Relaxed structures from a DFT study of a stack of MoS2, MoS2 and WS2 (bottom to top) in AbA CaC AbA stacking; sites lettered from the bottom, anions in capitals, strained to a common lattice

They can include metastable forms, forms that only their symmetry keeps from distorting, and reference structures, such as a clean host or a free molecule. Many lattices were held, and may come from another functional.

A free-standing sheet (2 Mo, 6 S and 1 W atoms), relaxed in r2SCAN+rVV10:
9
Lattice="2.747 -1.586 0 2.747 1.586 0 0 0 30" pbc="T T F"
S 0 0 7.208
Mo 1.831 0 8.767
S 0 0 10.325
S 3.663 0 13.428
Mo 0 0 14.987
S 3.663 0 16.545
S 0 0 19.668
W 1.831 0 21.233
S 0 0 22.798

A free-standing sheet (2 Mo, 6 S and 1 W atoms), relaxed in rev-vdW-DF2:
9
Lattice="2.7415 -1.5828 0 2.7415 1.5828 0 0 0 30" pbc="T T F"
S 0 0 7.252
Mo 1.828 0 8.823
S 0 0 10.393
S 3.655 0 13.412
Mo 0 0 14.984
S 3.655 0 16.555
S 0 0 19.594
W 1.828 0 21.175
S 0 0 22.755

A free-standing sheet (2 Mo, 6 S and 1 W atoms), relaxed in optB86b-vdW:
9
Lattice="2.7398 -1.5818 0 2.7398 1.5818 0 0 0 30" pbc="T T F"
S 0 0 7.233
Mo 1.827 0 8.804
S 0 0 10.375
S 3.653 0 13.411
Mo 0 0 14.983
S 3.653 0 16.555
S 0 0 19.612
W 1.827 0 21.193
S 0 0 22.774

A free-standing sheet (2 Mo, 6 S and 1 W atoms), relaxed in LDA:
9
Lattice="2.7055 -1.562 0 2.7055 1.562 0 0 0 30" pbc="T T F"
S 0 0 7.413
Mo 1.804 0 8.969
S 0 0 10.526
S 3.607 0 13.42
Mo 0 0 14.978
S 3.607 0 16.535
S 0 0 19.461
W 1.804 0 21.03
S 0 0 22.597
